Relaxed point defects in Na2PtH2F8 (C2/m)

Each is one defect in a periodic cell, named by the atoms that it adds and removes. Nearby atoms may have rearranged, and its site needn't be the most stable one. Unless it was free, the lattice is the bulk crystal's, which may come from another functional.

Pt in place of one F atom (F47H12Na12Pt7, charge -3, atomic moments summing to 1.9 μB), loosely relaxed in r2SCAN:
78
Lattice="2.2219 -8.1113 -4.9743 0.7626 4.0557 -9.9354 9.5843 0 -5.0008" pbc="T T T"
Pt 11.601 -3.784 -17.483
H 8.532 -3.912 -16.36
F 9.981 -3.555 -16.358
F 8.406 -1.424 -16.229
F 7.603 -4.104 -16.148
F 10.571 0.234 -15.808
Na 6.765 -2.262 -14.95
Na 10.354 -1.828 -14.723
Na 10.185 1.935 -14.501
F 7.479 -0.057 -14.103
F 4.979 -1.572 -13.953
F 11.042 -3.999 -13.937
F 8.627 -5.476 -13.769
F 5.996 -4.129 -13.791
F 3.549 -4.137 -13.677
F 8.553 -2.667 -13.692
H 8.45 -0.048 -13.749
H 5.057 -4.073 -13.562
F 8.379 2.529 -13.445
F 9.637 -0.067 -13.313
Pt 9.263 -4.079 -12.506
Pt 5.393 -0.317 -12.48
H 9.255 0.001 -12.045
Pt 3.107 -1.604 -11.748
F 9.967 -5.499 -11.327
F 9.909 -2.662 -11.273
F 6.209 -1.656 -11.273
F 2.639 -5.115 -11.17
F 5.971 1.038 -11.154
F 5.262 -4.186 -11.112
H 6.279 -4.142 -11.148
F 8.799 0.056 -11.145
F 2.477 2.762 -11.146
F 7.571 -4.126 -10.989
H 2.018 0.34 -10.816
F 3.258 0.3 -10.794
Na 8.127 -1.856 -10.114
Na 8.142 1.94 -10.122
Na 8.181 -6.149 -9.982
Na 4.42 -5.948 -10.025
Na 4.436 2.09 -9.964
Na 4.654 -2.422 -9.72
F 10.09 -6.686 -8.95
H 2.7 -4.109 -8.762
F 7.434 0.022 -8.784
F 3.739 -4.18 -8.709
F 6.367 -5.469 -8.611
H 10.119 -4.001 -8.615
F 6.482 -2.603 -8.637
F 2.753 -1.42 -8.55
F 9.935 -1.433 -8.628
F 4.981 0.03 -8.6
H 6.487 0.061 -8.599
F 8.667 -4.146 -8.513
F 2.659 1.434 -8.429
Pt 7.034 -4.04 -7.444
Pt 3.433 -0.016 -7.372
H 3.82 -3.989 -6.563
F 4.06 -6.681 -6.407
F 5.373 -3.978 -6.425
H 7.543 0.042 -6.403
F 9.086 0.142 -6.369
F 2.91 -3.983 -6.253
F 7.62 -2.57 -6.309
F 4.161 -1.449 -6.259
F 1.904 -0.051 -6.186
F 6.612 0.007 -6.172
F 4.104 1.367 -6.164
Na 2.256 -5.842 -5.092
Na 2.217 -2.125 -5.034
Na 5.919 -2.013 -4.796
F 1.435 -3.933 -3.956
F 5.147 -0.002 -3.839
F 0.439 1.326 -3.798
F 4.02 -2.902 -3.742
F 2.688 -0.131 -3.621
H 4.225 -0.01 -3.577
Pt 1.075 -0.001 -2.512

Pt in place of one F atom (F47H12Na12Pt7, charge +2, atomic moments summing to 1 μB), loosely relaxed in r2SCAN:
78
Lattice="2.2219 -8.1113 -4.9743 0.7626 4.0557 -9.9354 9.5843 0 -5.0008" pbc="T T T"
Pt 11.648 -4.127 -17.473
H 8.532 -3.999 -16.355
F 10.169 -3.875 -16.194
F 7.608 -4.045 -16.11
F 8.439 -1.369 -16.141
Na 6.678 -2.268 -15.003
Na 10.237 1.933 -14.904
Na 10.22 -1.928 -14.806
F 3.502 -4.312 -13.789
F 5.903 -4.008 -13.812
F 9.511 0.008 -13.819
H 4.948 -4.174 -13.747
F 8.44 -5.455 -13.612
F 8.466 -2.679 -13.638
F 8.398 2.628 -13.557
F 10.699 -4.131 -13.53
F 6.979 -0.42 -13.469
H 8.622 -0.057 -13.473
F 4.506 -1.517 -13.285
Pt 9.099 -4.059 -12.423
Pt 5.422 0.033 -12.421
F 6.263 1.463 -11.453
H 6.255 -4.016 -11.435
Pt 3.805 -2.654 -11.377
H 2.961 -0.284 -11.363
H 9.758 0.127 -11.406
F 3.795 0.541 -11.389
F 5.172 -4.139 -11.311
F 7.462 -3.924 -11.288
F 2.36 -1.217 -11.304
F 10.042 2.567 -11.307
F 9.738 -5.429 -11.201
F 9.805 -2.669 -11.246
F 8.806 0.079 -11.25
F 2.432 2.752 -11.176
F 5.766 -1.313 -11.014
Na 8.126 -1.686 -10.003
Na 8.123 1.941 -10.024
Na 4.431 2.297 -9.991
Na 8.14 -6.37 -9.878
Na 4.459 -6.051 -9.892
F 3.461 -3.96 -9.1
F 7.288 0.122 -8.874
F 6.56 -2.774 -8.833
F 10.212 -6.768 -8.705
H 2.57 -4.083 -8.713
F 2.554 1.444 -8.688
F 6.296 -5.481 -8.623
F 8.706 -4.395 -8.598
H 10.16 -4.092 -8.632
F 2.524 -1.339 -8.552
F 9.92 -1.329 -8.645
F 4.798 0.038 -8.625
H 6.374 0.186 -8.595
Na 4.585 -2.279 -8.176
Pt 7.122 -4.102 -7.515
Pt 3.233 0.122 -7.445
F 5.471 -3.762 -6.481
H 7.538 0.037 -6.49
F 7.892 -2.686 -6.421
F 9.026 0.184 -6.369
F 4.003 -6.645 -6.29
H 3.952 -4.074 -6.329
F 2.999 -4.004 -6.254
F 3.962 -1.27 -6.257
F 6.595 -0.041 -6.283
F 3.992 1.509 -6.312
F 1.691 0.105 -6.243
Na 2.109 -5.861 -5.17
Na 2.142 -2.097 -4.964
Na 5.942 -1.794 -4.997
F 4.206 -2.775 -3.887
F 1.517 -3.988 -3.818
F 5.118 -0.032 -3.782
F 0.414 1.451 -3.704
F 2.653 -0.051 -3.6
H 4.192 -0.031 -3.519
Pt 1.045 0.064 -2.48

Pt in place of one Na atom (F48H12Na11Pt7, charge +1), loosely relaxed in r2SCAN:
78
Lattice="2.2219 -8.1113 -4.9743 0.7626 4.0557 -9.9354 9.5843 0 -5.0008" pbc="T T T"
Pt 11.595 -3.991 -17.477
H 8.463 -4.054 -16.396
F 9.974 -3.74 -16.398
F 12.031 -5.409 -16.238
F 8.397 -1.402 -16.184
F 7.555 -4.17 -16.098
F 11.056 -0.034 -15.987
Na 6.741 -2.362 -14.929
Na 10.358 -1.893 -14.923
Na 10.318 1.883 -14.942
F 9.455 -0.026 -13.797
F 8.695 -5.469 -13.672
F 6.014 -4.11 -13.672
F 6.942 -0.331 -13.691
F 8.555 2.785 -13.674
F 3.59 -4.277 -13.571
F 10.877 -3.945 -13.628
F 4.444 -1.476 -13.621
H 8.524 -0.107 -13.588
H 5.065 -4.165 -13.49
F 8.565 -2.73 -13.515
Pt 5.404 -0.076 -12.506
Pt 9.34 -4.114 -12.429
H 9.761 -0.092 -11.468
H 6.16 -4.172 -11.368
F 6.304 1.252 -11.439
F 10.14 -5.576 -11.299
F 7.786 -4.26 -11.25
F 2.76 -2.64 -11.297
F 6.059 -1.458 -11.297
H 2.392 0.048 -11.26
F 2.564 2.694 -11.288
F 9.983 -2.771 -11.163
F 8.825 -0.094 -11.24
F 3.93 0.165 -11.248
F 5.245 -4.118 -11.099
Na 8.011 -6.254 -9.99
Na 8.053 -1.882 -9.993
Na 8.137 1.71 -10.006
Na 4.448 2.139 -9.98
Na 4.415 -5.955 -9.938
Na 4.465 -2.233 -9.876
F 10.383 -6.554 -8.817
F 7.325 -0.047 -8.792
F 6.325 -5.459 -8.661
F 3.745 -4.086 -8.735
F 6.322 -2.68 -8.652
F 2.644 -1.422 -8.665
F 9.851 -1.197 -8.738
F 2.626 1.36 -8.671
F 2.608 -6.625 -8.6
H 2.797 -4.058 -8.562
F 4.887 0.004 -8.628
F 8.583 -4.058 -8.536
H 6.394 -0.034 -8.541
H 10.078 -3.586 -8.272
Pt 3.303 -0.022 -7.48
Pt 6.969 -4.071 -7.45
H 4.113 -4.205 -6.362
H 7.619 0.022 -6.397
F 4.199 -6.758 -6.312
F 5.344 -4.079 -6.298
F 3.991 -1.412 -6.287
F 1.707 -0.038 -6.339
F 9.119 -0.049 -6.323
F 3.963 1.366 -6.276
F 3.062 -4.188 -6.197
F 7.612 -2.68 -6.242
F 6.68 0.08 -6.164
Pt 2.088 -5.481 -4.974
Na 5.877 -1.783 -5.002
Na 2.181 -1.938 -4.924
F 4.07 -2.736 -3.811
F 5.127 0.026 -3.792
F 2.658 0.074 -3.692
H 4.187 0.06 -3.572
F 1.434 -3.429 -3.364
Pt 1.095 0.055 -2.493

Pt in place of one Na atom (F48H12Na11Pt7, charge +2, atomic moments summing to 1 μB), loosely relaxed in r2SCAN:
78
Lattice="2.2219 -8.1113 -4.9743 0.7626 4.0557 -9.9354 9.5843 0 -5.0008" pbc="T T T"
Pt 11.622 -3.993 -17.487
H 8.451 -4.022 -16.401
F 9.986 -3.696 -16.444
F 12.01 -5.387 -16.221
F 8.379 -1.393 -16.155
F 7.55 -4.143 -16.085
F 11.041 -0.022 -16.138
Na 10.386 -1.87 -14.955
Na 6.763 -2.357 -14.885
Na 10.314 1.825 -14.923
F 9.49 -0.045 -13.782
F 6.036 -4.115 -13.671
F 6.963 -0.309 -13.671
F 8.571 2.783 -13.671
F 8.717 -5.464 -13.638
F 3.621 -4.306 -13.56
F 10.896 -3.938 -13.648
F 4.497 -1.494 -13.618
H 8.56 -0.109 -13.569
H 5.096 -4.205 -13.461
F 8.577 -2.738 -13.503
Pt 5.42 -0.054 -12.503
Pt 9.38 -4.095 -12.426
H 9.783 -0.07 -11.468
H 6.188 -4.157 -11.36
F 6.289 1.282 -11.446
F 10.234 -5.542 -11.282
F 2.796 -2.629 -11.329
F 6.079 -1.414 -11.28
H 2.405 0.053 -11.295
F 3.908 0.204 -11.298
F 7.84 -4.229 -11.231
F 10.033 -2.738 -11.181
F 8.854 -0.072 -11.213
F 2.505 2.713 -11.216
F 5.274 -4.107 -11.094
Na 7.922 -6.25 -10.002
Na 4.4 -5.957 -9.951
Na 8.065 -1.86 -10.016
Na 8.117 1.725 -10.004
Na 4.484 -2.242 -9.865
Na 4.462 2.129 -9.943
F 10.483 -6.577 -8.886
F 7.343 -0.056 -8.773
F 3.761 -4.102 -8.703
F 6.352 -2.69 -8.662
F 2.66 -1.426 -8.687
F 9.962 -1.301 -8.662
F 4.894 -0.007 -8.657
F 2.627 1.338 -8.705
F 2.535 -6.652 -8.561
F 6.288 -5.472 -8.612
F 8.569 -4.132 -8.554
H 2.807 -4.047 -8.565
H 9.962 -3.872 -8.453
H 6.406 -0.053 -8.543
Pt 3.313 -0.025 -7.501
Pt 6.97 -4.071 -7.439
H 4.182 -4.09 -6.361
H 7.527 0.031 -6.409
F 5.354 -4.042 -6.273
F 7.626 -2.669 -6.256
F 4.006 -1.407 -6.298
F 1.727 -0.023 -6.343
F 9.027 -0.035 -6.28
F 3.946 1.381 -6.306
F 3.094 -4.098 -6.16
F 6.594 0.112 -6.174
F 3.835 -6.673 -6.127
Pt 2.195 -5.469 -4.988
Na 5.885 -1.756 -4.984
Na 2.214 -1.857 -4.937
F 4.04 -2.747 -3.822
F 5.092 0.027 -3.773
F 1.336 -3.796 -3.703
F 2.603 0.105 -3.576
H 4.17 0.067 -3.5
Pt 1.009 0.05 -2.425
